Relaxed structures from a DFT study of Co on Ru's site at the basal ⟨a⟩ edge dislocation in Ru (P63/mmc)

They can include metastable forms and reference structures, such as a clean host or a free molecule. Learned potentials proposed many of the starting structures, and made any amorphous part.

The defect in the dipole's cell (CoRu743), relaxed in PBEsol with the first 498 atoms held:
744
Lattice="41.8698 0 0 0.0729 25.5336 2.3305 0 0 9.3219" pbc="T T T"
Ru 9.901 5.577 0.554
Ru 4.471 1.298 0.74
Ru 15.733 1.311 0.733
Ru 7.262 1.406 0.698
Ru 10.095 1.443 0.69
Ru 12.938 1.419 0.696
Ru 4.173 5.471 0.749
Ru 16.022 5.474 0.738
Ru 7.103 5.578 0.681
Ru 13.245 5.621 0.669
Ru 35.215 0.752 0.82
Ru 37.989 0.869 0.803
Ru 21.319 1.009 0.784
Ru 40.768 1.008 0.784
Ru 1.676 1.15 0.764
Ru 18.534 1.159 0.763
Ru 29.698 4.915 0.788
Ru 32.416 4.92 0.789
Ru 26.981 4.971 0.786
Ru 35.134 4.976 0.785
Ru 24.264 5.072 0.781
Ru 37.849 5.077 0.781
Ru 21.541 5.201 0.775
Ru 40.57 5.202 0.775
Ru 1.43 5.335 0.768
Ru 18.815 5.339 0.767
Ru 8.628 3.496 1.405
Ru 11.547 3.532 1.365
Ru 0.19 3.17 1.537
Ru 20.036 3.173 1.536
Ru 2.963 3.311 1.514
Ru 17.249 3.324 1.504
Ru 5.788 3.47 1.456
Ru 14.428 3.473 1.461
Ru 31.063 7.032 1.546
Ru 28.376 7.061 1.546
Ru 33.751 7.065 1.547
Ru 36.436 7.144 1.549
Ru 36.339 11.405 1.531
Ru 38.963 11.541 1.546
Ru 38.817 15.85 1.534
Ru 28.304 2.821 1.577
Ru 31.051 2.791 1.58
Ru 33.801 2.825 1.576
Ru 25.554 2.906 1.566
Ru 36.548 2.911 1.566
Ru 22.799 3.031 1.552
Ru 39.3 3.033 1.553
Ru 23.013 7.254 1.551
Ru 39.115 7.257 1.551
Ru 20.35 7.39 1.56
Ru 41.782 7.389 1.557
Ru 2.553 7.53 1.575
Ru 17.712 7.539 1.58
Ru 5.15 7.698 1.622
Ru 15.136 7.723 1.636
Ru 41.578 11.687 1.561
Ru 2.316 11.837 1.58
Ru 17.971 11.848 1.583
Ru 4.92 11.984 1.602
Ru 15.368 11.998 1.605
Ru 7.533 12.089 1.621
Ru 10.146 12.115 1.636
Ru 12.755 12.094 1.623
Ru 41.43 16 1.55
Ru 2.19 16.139 1.56
Ru 4.835 16.262 1.568
Ru 7.493 16.35 1.574
Ru 15.468 16.273 1.569
Ru 10.153 16.38 1.577
Ru 12.812 16.356 1.575
Ru 7.663 7.888 1.708
Ru 12.62 7.874 1.74
Ru 10.159 7.818 1.769
Ru 11.422 5.6 2.842
Ru 8.68 5.588 2.918
Ru 8.665 1.425 3.028
Ru 11.523 1.447 3.008
Ru 14.332 1.374 3.049
Ru 5.598 5.536 3.048
Ru 36.601 0.806 3.144
Ru 39.378 0.937 3.123
Ru 0.287 1.079 3.105
Ru 19.927 1.083 3.104
Ru 3.072 1.224 3.084
Ru 17.135 1.235 3.081
Ru 5.876 1.366 3.051
Ru 28.34 4.937 3.118
Ru 31.057 4.91 3.119
Ru 33.775 4.941 3.117
Ru 25.622 5.018 3.114
Ru 36.492 5.023 3.114
Ru 22.904 5.135 3.109
Ru 39.209 5.138 3.109
Ru 0.062 5.268 3.103
Ru 20.179 5.269 3.102
Ru 2.804 5.402 3.094
Ru 17.424 5.408 3.087
Ru 14.637 5.551 3.055
Ru 36.386 9.271 3.089
Ru 39.031 9.393 3.096
Ru 41.662 9.532 3.106
Ru 2.405 9.682 3.123
Ru 17.877 9.694 3.126
Ru 38.906 13.695 3.076
Ru 41.514 13.845 3.095
Ru 2.259 13.991 3.11
Ru 4.883 14.128 3.126
Ru 15.413 14.139 3.127
Ru 7.516 14.218 3.138
Ru 12.781 14.225 3.141
Ru 10.149 14.255 3.145
Ru 38.666 18.003 3.083
Ru 41.309 18.143 3.099
Ru 2.106 18.274 3.105
Ru 4.784 18.389 3.108
Ru 15.529 18.399 3.109
Ru 7.47 18.469 3.11
Ru 10.157 18.503 3.111
Ru 12.845 18.476 3.11
Ru 38.25 22.219 3.148
Ru 41.029 22.362 3.119
Ru 1.918 22.499 3.104
Ru 4.67 22.621 3.091
Ru 15.664 22.633 3.09
Ru 7.418 22.709 3.08
Ru 10.166 22.745 3.076
Ru 12.916 22.717 3.08
Ru 33.83 0.711 3.159
Ru 4.992 9.849 3.151
Ru 15.295 9.866 3.158
Ru 7.577 9.971 3.202
Ru 10.145 9.992 3.228
Ru 12.716 9.982 3.209
Ru 10.095 3.496 3.707
Ru 12.965 3.523 3.729
Ru 4.374 3.387 3.818
Ru 15.847 3.402 3.819
Ru 7.219 3.535 3.766
Ru 6.004 24.78 3.836
Ru 14.339 24.794 3.835
Ru 8.776 24.852 3.818
Ru 11.563 24.857 3.816
Ru 29.679 2.797 3.911
Ru 32.426 2.8 3.909
Ru 26.929 2.857 3.902
Ru 35.174 2.863 3.902
Ru 24.178 2.965 3.89
Ru 37.924 2.969 3.89
Ru 21.42 3.101 3.875
Ru 40.679 3.101 3.876
Ru 1.574 3.241 3.858
Ru 18.645 3.248 3.851
Ru 29.719 7.038 3.877
Ru 32.407 7.041 3.877
Ru 35.094 7.098 3.878
Ru 24.351 7.192 3.88
Ru 37.776 7.198 3.88
Ru 21.679 7.32 3.885
Ru 40.451 7.322 3.884
Ru 1.236 7.458 3.894
Ru 19.028 7.463 3.896
Ru 3.858 7.61 3.922
Ru 16.419 7.627 3.931
Ru 37.652 11.47 3.869
Ru 40.271 11.614 3.884
Ru 1.012 11.762 3.901
Ru 3.618 11.914 3.922
Ru 16.671 11.926 3.925
Ru 6.225 12.043 3.942
Ru 14.065 12.057 3.946
Ru 40.121 15.926 3.873
Ru 0.873 16.07 3.886
Ru 3.511 16.205 3.895
Ru 6.163 16.311 3.901
Ru 14.141 16.321 3.902
Ru 8.823 16.374 3.906
Ru 11.482 16.376 3.906
Ru 39.795 20.197 3.889
Ru 0.649 20.329 3.881
Ru 3.369 20.455 3.876
Ru 16.955 20.466 3.876
Ru 6.086 20.557 3.871
Ru 8.803 20.618 3.868
Ru 11.521 20.618 3.868
Ru 14.239 20.567 3.871
Ru 36.747 24.236 3.919
Ru 39.541 24.381 3.892
Ru 0.451 24.524 3.873
Ru 3.228 24.663 3.855
Ru 17.116 24.674 3.852
Ru 6.408 7.809 3.983
Ru 13.884 7.835 4.021
Ru 8.841 12.116 3.961
Ru 11.449 12.112 3.962
Ru 8.9 7.882 4.086
Ru 11.399 7.853 4.086
Ru 10.269 5.571 5.209
Ru 13.051 5.58 5.301
Ru 21.319 1.009 5.445
Ru 40.768 1.008 5.445
Ru 1.677 1.151 5.426
Ru 18.533 1.158 5.423
Ru 4.471 1.296 5.399
Ru 15.732 1.314 5.398
Ru 7.263 1.408 5.362
Ru 10.099 1.441 5.35
Ru 12.938 1.415 5.354
Ru 29.699 4.918 5.45
Ru 32.417 4.917 5.449
Ru 26.981 4.971 5.446
Ru 35.133 4.976 5.447
Ru 24.264 5.072 5.442
Ru 37.85 5.078 5.442
Ru 21.542 5.2 5.436
Ru 40.57 5.203 5.437
Ru 1.424 5.335 5.429
Ru 18.805 5.34 5.428
Ru 4.2 5.466 5.408
Ru 16.055 5.485 5.403
Ru 6.974 5.611 5.356
Ru 35.058 9.222 5.416
Ru 37.711 9.328 5.423
Ru 40.349 9.462 5.431
Ru 1.101 9.605 5.444
Ru 19.177 9.613 5.447
Ru 37.604 13.618 5.395
Ru 40.21 13.77 5.416
Ru 0.951 13.918 5.433
Ru 3.57 14.062 5.449
Ru 39.986 18.074 5.423
Ru 0.77 18.21 5.434
Ru 3.444 18.335 5.437
Ru 6.126 18.435 5.439
Ru 14.188 18.442 5.44
Ru 8.813 18.493 5.441
Ru 11.502 18.498 5.441
Ru 0.54 22.431 5.442
Ru 3.295 22.563 5.428
Ru 17.041 22.574 5.428
Ru 6.044 22.671 5.416
Ru 8.793 22.734 5.408
Ru 11.54 22.739 5.406
Ru 14.29 22.681 5.415
Ru 35.215 0.753 5.481
Ru 37.99 0.869 5.463
Ru 3.703 9.761 5.466
Ru 16.585 9.782 5.469
Ru 6.28 9.925 5.505
Ru 14.003 9.938 5.516
Ru 16.725 14.076 5.45
Ru 6.198 14.183 5.463
Ru 8.833 14.246 5.474
Ru 14.098 14.19 5.466
Ru 11.465 14.251 5.474
Ru 39.644 22.291 5.46
Ru 8.864 9.995 5.552
Ru 11.425 9.997 5.553
Ru 8.654 3.524 6.037
Ru 5.778 3.46 6.131
Ru 11.563 3.492 6.06
Ru 14.411 3.491 6.104
Ru 10.173 24.868 6.145
Ru 28.303 2.821 6.237
Ru 31.052 2.791 6.241
Ru 33.8 2.825 6.238
Ru 25.555 2.905 6.227
Ru 36.549 2.911 6.227
Ru 22.8 3.03 6.213
Ru 39.301 3.033 6.214
Ru 0.189 3.17 6.199
Ru 20.034 3.174 6.195
Ru 2.968 3.313 6.171
Ru 17.253 3.323 6.17
Ru 31.063 7.032 6.207
Ru 28.375 7.061 6.207
Ru 33.75 7.065 6.208
Ru 36.436 7.144 6.209
Ru 23.013 7.254 6.212
Ru 39.115 7.258 6.212
Ru 20.35 7.39 6.219
Ru 41.782 7.389 6.219
Ru 2.556 7.528 6.234
Ru 17.717 7.541 6.242
Ru 36.338 11.404 6.192
Ru 38.963 11.541 6.207
Ru 41.578 11.687 6.222
Ru 2.316 11.837 6.241
Ru 17.971 11.849 6.244
Ru 38.818 15.85 6.194
Ru 41.43 15.999 6.211
Ru 2.19 16.139 6.221
Ru 4.835 16.262 6.229
Ru 7.493 16.349 6.235
Ru 15.468 16.273 6.23
Ru 10.152 16.38 6.238
Ru 12.812 16.356 6.235
Ru 38.414 20.13 6.224
Ru 41.158 20.264 6.215
Ru 2.01 20.394 6.209
Ru 4.727 20.509 6.204
Ru 15.597 20.52 6.204
Ru 7.445 20.594 6.2
Ru 10.162 20.626 6.198
Ru 12.879 20.6 6.2
Ru 38.146 24.308 6.234
Ru 40.931 24.453 6.213
Ru 1.84 24.595 6.194
Ru 18.507 24.604 6.193
Ru 4.617 24.726 6.174
Ru 15.727 24.736 6.174
Ru 7.388 24.823 6.159
Ru 12.949 24.831 6.153
Ru 5.148 7.696 6.282
Ru 15.139 7.734 6.302
Ru 4.92 11.984 6.263
Ru 15.369 11.998 6.266
Ru 7.533 12.088 6.28
Ru 10.145 12.115 6.297
Ru 12.755 12.094 6.286
Ru 10.139 7.82 6.431
Ru 7.669 7.877 6.381
Ru 12.633 7.89 6.387
Ru 8.727 5.606 7.514
Ru 11.46 5.591 7.553
Ru 3.073 1.223 7.745
Ru 17.135 1.237 7.741
Ru 5.872 1.363 7.715
Ru 8.673 1.441 7.674
Ru 11.529 1.432 7.689
Ru 14.325 1.382 7.705
Ru 5.578 5.539 7.727
Ru 14.614 5.551 7.693
Ru 38.906 13.695 7.737
Ru 38.669 18.001 7.742
Ru 7.418 22.709 7.742
Ru 10.167 22.744 7.737
Ru 12.915 22.716 7.74
Ru 33.826 0.711 7.824
Ru 36.601 0.808 7.803
Ru 39.378 0.937 7.785
Ru 0.286 1.079 7.766
Ru 19.926 1.083 7.765
Ru 28.34 4.937 7.779
Ru 31.057 4.91 7.78
Ru 33.775 4.941 7.779
Ru 25.622 5.018 7.775
Ru 36.492 5.023 7.775
Ru 22.904 5.135 7.77
Ru 39.209 5.138 7.77
Ru 0.06 5.268 7.764
Ru 20.178 5.269 7.763
Ru 2.807 5.401 7.752
Ru 17.427 5.41 7.752
Ru 36.386 9.271 7.75
Ru 39.031 9.393 7.757
Ru 41.662 9.532 7.768
Ru 2.405 9.682 7.783
Ru 17.878 9.694 7.788
Ru 4.992 9.846 7.812
Ru 15.296 9.871 7.82
Ru 41.515 13.844 7.756
Ru 2.259 13.991 7.771
Ru 4.883 14.127 7.786
Ru 15.413 14.14 7.789
Ru 7.516 14.219 7.8
Ru 12.781 14.225 7.801
Ru 10.149 14.255 7.806
Ru 41.309 18.143 7.761
Ru 2.105 18.275 7.767
Ru 4.785 18.389 7.769
Ru 15.53 18.399 7.77
Ru 7.469 18.47 7.771
Ru 10.158 18.503 7.772
Ru 12.845 18.476 7.771
Ru 38.255 22.221 7.804
Ru 41.028 22.362 7.781
Ru 1.919 22.499 7.765
Ru 4.671 22.622 7.751
Ru 15.664 22.633 7.752
Ru 7.572 9.978 7.861
Ru 10.147 9.992 7.889
Ru 12.711 9.979 7.872
Ru 7.233 3.523 8.403
Ru 10.09 3.501 8.373
Ru 12.978 3.547 8.415
Ru 21.419 3.101 8.536
Ru 40.678 3.101 8.538
Ru 1.576 3.241 8.517
Ru 18.647 3.249 8.515
Ru 4.365 3.387 8.488
Ru 15.836 3.402 8.469
Ru 29.719 7.039 8.538
Ru 32.407 7.04 8.538
Ru 35.094 7.1 8.539
Ru 24.351 7.193 8.541
Ru 37.776 7.197 8.541
Ru 21.679 7.32 8.545
Ru 40.451 7.322 8.545
Ru 37.652 11.469 8.53
Ru 40.271 11.614 8.545
Ru 40.12 15.926 8.534
Ru 0.873 16.071 8.547
Ru 39.789 20.197 8.549
Ru 0.649 20.33 8.542
Ru 3.37 20.455 8.537
Ru 16.956 20.466 8.537
Ru 6.086 20.557 8.532
Ru 8.803 20.615 8.529
Ru 11.521 20.622 8.529
Ru 14.238 20.566 8.532
Ru 0.45 24.524 8.534
Ru 3.229 24.663 8.515
Ru 17.116 24.675 8.513
Ru 6.003 24.781 8.498
Ru 8.778 24.85 8.479
Ru 14.338 24.793 8.495
Ru 11.565 24.858 8.479
Ru 29.678 2.797 8.571
Ru 32.425 2.8 8.572
Ru 26.929 2.857 8.563
Ru 35.175 2.863 8.563
Ru 24.178 2.964 8.551
Ru 37.923 2.969 8.551
Ru 1.237 7.458 8.554
Ru 19.03 7.463 8.559
Ru 3.858 7.607 8.583
Ru 16.42 7.631 8.595
Ru 1.012 11.762 8.562
Ru 3.618 11.912 8.583
Ru 16.671 11.928 8.587
Ru 6.224 12.047 8.604
Ru 8.841 12.112 8.62
Ru 11.449 12.118 8.625
Ru 14.064 12.053 8.607
Ru 3.511 16.204 8.556
Ru 6.163 16.312 8.562
Ru 14.141 16.32 8.564
Ru 8.823 16.373 8.567
Ru 11.483 16.377 8.567
Ru 36.747 24.234 8.578
Ru 39.541 24.382 8.554
Ru 6.411 7.811 8.66
Ru 13.888 7.837 8.66
Ru 8.905 7.877 8.739
Ru 11.405 7.865 8.753
Ru 35.058 9.221 10.077
Ru 37.71 9.328 10.084
Ru 40.349 9.461 10.092
Ru 1.102 9.605 10.105
Ru 19.177 9.613 10.107
Ru 3.701 9.763 10.126
Ru 16.581 9.779 10.133
Ru 37.604 13.62 10.057
Ru 40.21 13.77 10.077
Ru 0.951 13.918 10.094
Ru 3.57 14.063 10.11
Ru 16.725 14.075 10.112
Ru 6.198 14.181 10.124
Ru 8.833 14.248 10.134
Ru 11.465 14.249 10.136
Ru 14.098 14.192 10.126
Ru 39.985 18.074 10.086
Ru 0.77 18.21 10.094
Ru 3.444 18.335 10.098
Ru 6.126 18.434 10.101
Ru 14.188 18.444 10.101
Ru 8.813 18.495 10.102
Ru 11.502 18.497 10.102
Ru 39.642 22.291 10.123
Ru 0.54 22.431 10.102
Ru 3.295 22.563 10.089
Ru 17.041 22.575 10.089
Ru 6.044 22.671 10.077
Ru 8.793 22.735 10.068
Ru 11.541 22.739 10.069
Ru 14.289 22.68 10.076
Ru 6.283 9.923 10.167
Ru 14.004 9.938 10.177
Ru 8.863 10.001 10.21
Ru 11.424 9.991 10.218
Ru 4.617 24.724 10.837
Ru 15.725 24.739 10.833
Ru 7.392 24.823 10.816
Ru 12.953 24.833 10.817
Ru 10.167 24.869 10.807
Ru 38.411 20.131 10.888
Ru 41.159 20.264 10.876
Ru 2.01 20.394 10.87
Ru 4.728 20.509 10.865
Ru 15.597 20.52 10.865
Ru 7.445 20.593 10.861
Ru 10.162 20.626 10.859
Ru 12.88 20.6 10.861
Ru 38.145 24.309 10.896
Ru 40.932 24.453 10.874
Ru 1.84 24.595 10.855
Ru 18.506 24.604 10.854
Ru 26.881 0.742 0.822
Ru 29.654 0.676 0.839
Ru 32.441 0.685 0.838
Ru 24.105 0.86 0.803
Ru 31.057 15.549 1.426
Ru 28.489 15.568 1.433
Ru 25.691 7.138 1.548
Ru 28.438 11.311 1.516
Ru 31.07 11.283 1.511
Ru 33.704 11.317 1.517
Ru 25.807 11.397 1.529
Ru 23.186 11.536 1.546
Ru 33.638 15.56 1.455
Ru 25.934 15.663 1.495
Ru 36.223 15.689 1.504
Ru 23.349 15.847 1.533
Ru 20.575 11.691 1.563
Ru 20.742 16.005 1.55
Ru 18.113 16.15 1.562
Ru 28.56 17.66 2.891
Ru 31.062 17.711 2.881
Ru 33.538 17.66 2.936
Ru 28.464 13.445 3.027
Ru 31.071 13.425 3.019
Ru 33.685 13.449 3.036
Ru 26.078 17.791 3.01
Ru 36.066 17.838 3.036
Ru 25.494 0.798 3.143
Ru 22.714 0.933 3.125
Ru 28.409 9.181 3.081
Ru 31.068 9.157 3.079
Ru 33.728 9.187 3.083
Ru 25.753 9.264 3.088
Ru 23.109 9.389 3.096
Ru 20.483 9.535 3.108
Ru 25.85 13.535 3.051
Ru 36.299 13.551 3.054
Ru 23.249 13.69 3.074
Ru 20.645 13.848 3.095
Ru 18.035 14.002 3.112
Ru 23.506 17.996 3.08
Ru 20.875 18.148 3.101
Ru 18.21 18.285 3.107
Ru 21.189 22.363 3.124
Ru 18.421 22.508 3.105
Ru 28.271 0.703 3.164
Ru 31.046 0.667 3.172
Ru 26.811 22.027 3.209
Ru 35.443 22.075 3.186
Ru 23.975 22.208 3.15
Ru 29.666 22.045 3.258
Ru 32.566 22.008 3.277
Ru 29.755 11.287 3.842
Ru 32.386 11.292 3.843
Ru 32.35 15.544 3.764
Ru 27.213 15.597 3.799
Ru 29.787 15.55 3.758
Ru 34.935 15.612 3.812
Ru 27.032 7.096 3.877
Ru 27.123 11.351 3.851
Ru 35.022 11.352 3.854
Ru 24.495 11.462 3.868
Ru 21.88 11.613 3.884
Ru 19.273 11.769 3.904
Ru 24.633 15.753 3.854
Ru 37.516 15.773 3.851
Ru 22.044 15.926 3.874
Ru 19.428 16.079 3.887
Ru 16.793 16.215 3.896
Ru 25.167 20.044 3.918
Ru 37.02 20.066 3.909
Ru 22.42 20.197 3.892
Ru 19.681 20.338 3.883
Ru 25.493 24.218 3.921
Ru 22.689 24.377 3.895
Ru 19.902 24.528 3.872
Ru 34.246 19.925 3.96
Ru 28.193 19.956 4.028
Ru 28.281 24.115 3.965
Ru 31.123 24.095 3.967
Ru 33.955 24.125 3.954
Ru 30.963 19.962 4.109
Ru 29.797 17.694 5.225
Ru 32.302 17.652 5.229
Ru 27.329 17.694 5.293
Ru 34.8 17.729 5.333
Ru 27.08 9.217 5.415
Ru 29.738 9.162 5.411
Ru 32.398 9.162 5.411
Ru 24.429 9.324 5.422
Ru 21.794 9.46 5.431
Ru 29.768 13.428 5.352
Ru 32.376 13.421 5.356
Ru 27.154 13.481 5.373
Ru 34.994 13.493 5.376
Ru 24.55 13.612 5.395
Ru 21.949 13.769 5.416
Ru 19.341 13.926 5.435
Ru 24.811 17.908 5.391
Ru 37.358 17.923 5.395
Ru 22.199 18.074 5.424
Ru 19.545 18.219 5.434
Ru 16.871 18.346 5.439
Ru 19.802 22.437 5.444
Ru 26.881 0.741 5.483
Ru 29.656 0.678 5.501
Ru 32.442 0.683 5.499
Ru 24.106 0.861 5.466
Ru 34.007 22.002 5.549
Ru 25.385 22.127 5.502
Ru 36.846 22.145 5.499
Ru 22.58 22.288 5.469
Ru 28.261 22.009 5.591
Ru 31.135 22.04 5.608
Ru 31.067 15.545 6.086
Ru 28.499 15.555 6.107
Ru 33.637 15.565 6.115
Ru 25.691 7.138 6.209
Ru 28.439 11.314 6.176
Ru 31.07 11.282 6.171
Ru 33.705 11.318 6.178
Ru 25.808 11.399 6.191
Ru 23.186 11.537 6.207
Ru 20.576 11.691 6.224
Ru 25.926 15.671 6.164
Ru 36.225 15.686 6.166
Ru 23.347 15.843 6.194
Ru 20.74 16.004 6.212
Ru 18.113 16.15 6.223
Ru 23.808 20.127 6.233
Ru 21.045 20.268 6.218
Ru 18.318 20.404 6.21
Ru 24.09 24.298 6.238
Ru 21.294 24.454 6.214
Ru 26.594 19.974 6.27
Ru 35.624 19.997 6.269
Ru 29.699 24.085 6.311
Ru 32.557 24.11 6.29
Ru 26.892 24.158 6.272
Ru 35.345 24.169 6.266
Ru 32.568 19.949 6.389
Ru 29.834 19.938 6.468
Ru 31.051 17.718 7.547
Ru 33.548 17.649 7.614
Ru 28.593 17.668 7.574
Ru 28.408 9.181 7.743
Ru 31.067 9.157 7.74
Ru 33.727 9.186 7.744
Ru 25.753 9.264 7.749
Ru 28.462 13.444 7.694
Ru 31.071 13.422 7.681
Ru 33.685 13.447 7.696
Ru 25.854 13.543 7.713
Ru 36.299 13.551 7.716
Ru 23.251 13.689 7.737
Ru 26.096 17.81 7.71
Ru 36.065 17.836 7.697
Ru 23.515 17.998 7.746
Ru 28.267 0.702 7.823
Ru 31.052 0.666 7.831
Ru 25.496 0.796 7.807
Ru 22.715 0.932 7.786
Ru 23.109 9.389 7.757
Ru 20.483 9.535 7.768
Ru 20.647 13.849 7.757
Ru 18.035 14.002 7.773
Ru 20.876 18.148 7.761
Ru 18.21 18.285 7.768
Ru 23.977 22.208 7.819
Ru 21.188 22.365 7.783
Ru 18.421 22.508 7.767
Ru 26.812 22.049 7.863
Ru 32.598 22.038 7.909
Ru 35.433 22.064 7.859
Ru 29.663 21.99 7.956
Ru 29.79 15.549 8.418
Ru 32.351 15.534 8.429
Ru 27.032 7.092 8.539
Ru 27.123 11.345 8.512
Ru 29.755 11.293 8.502
Ru 32.386 11.29 8.505
Ru 35.022 11.354 8.515
Ru 24.496 11.466 8.528
Ru 21.88 11.613 8.546
Ru 27.218 15.606 8.477
Ru 34.932 15.615 8.473
Ru 24.642 15.76 8.51
Ru 37.517 15.77 8.514
Ru 22.047 15.927 8.535
Ru 19.43 16.079 8.548
Ru 19.683 20.337 8.544
Ru 19.901 24.529 8.534
Ru 19.273 11.77 8.564
Ru 16.793 16.216 8.557
Ru 34.121 19.958 8.633
Ru 25.207 20.055 8.584
Ru 37.047 20.061 8.568
Ru 22.409 20.198 8.553
Ru 28.284 24.115 8.624
Ru 31.122 24.086 8.626
Ru 33.958 24.13 8.619
Ru 25.493 24.216 8.588
Ru 22.689 24.376 8.556
Ru 27.958 19.868 8.684
Ru 31.332 19.957 8.757
Ru 29.746 17.682 9.889
Ru 32.275 17.655 9.895
Ru 29.765 13.421 10.016
Ru 32.374 13.426 10.019
Ru 27.154 13.483 10.032
Ru 34.994 13.489 10.036
Co 27.303 17.649 9.98
Ru 34.793 17.729 9.981
Ru 24.843 17.905 10.045
Ru 27.08 9.22 10.075
Ru 29.738 9.16 10.072
Ru 32.397 9.164 10.072
Ru 24.429 9.321 10.083
Ru 21.793 9.461 10.093
Ru 24.549 13.61 10.056
Ru 21.95 13.771 10.077
Ru 19.341 13.926 10.095
Ru 37.356 17.925 10.056
Ru 22.209 18.076 10.082
Ru 19.546 18.219 10.096
Ru 16.872 18.346 10.1
Ru 22.579 22.286 10.127
Ru 19.804 22.437 10.106
Ru 28.249 21.981 10.225
Ru 33.992 22.014 10.234
Ru 25.407 22.117 10.182
Ru 36.854 22.145 10.152
Ru 31.14 22.03 10.264
Ru 26.661 19.935 10.942
Ru 35.638 19.995 10.912
Ru 23.804 20.119 10.891
Ru 21.05 20.267 10.878
Ru 18.318 20.404 10.871
Ru 26.9 24.149 10.936
Ru 35.348 24.171 10.925
Ru 24.092 24.293 10.898
Ru 21.295 24.454 10.875
Ru 29.694 24.1 10.95
Ru 32.547 24.094 10.965
Ru 29.773 19.943 11.086
Ru 32.54 19.93 11.105
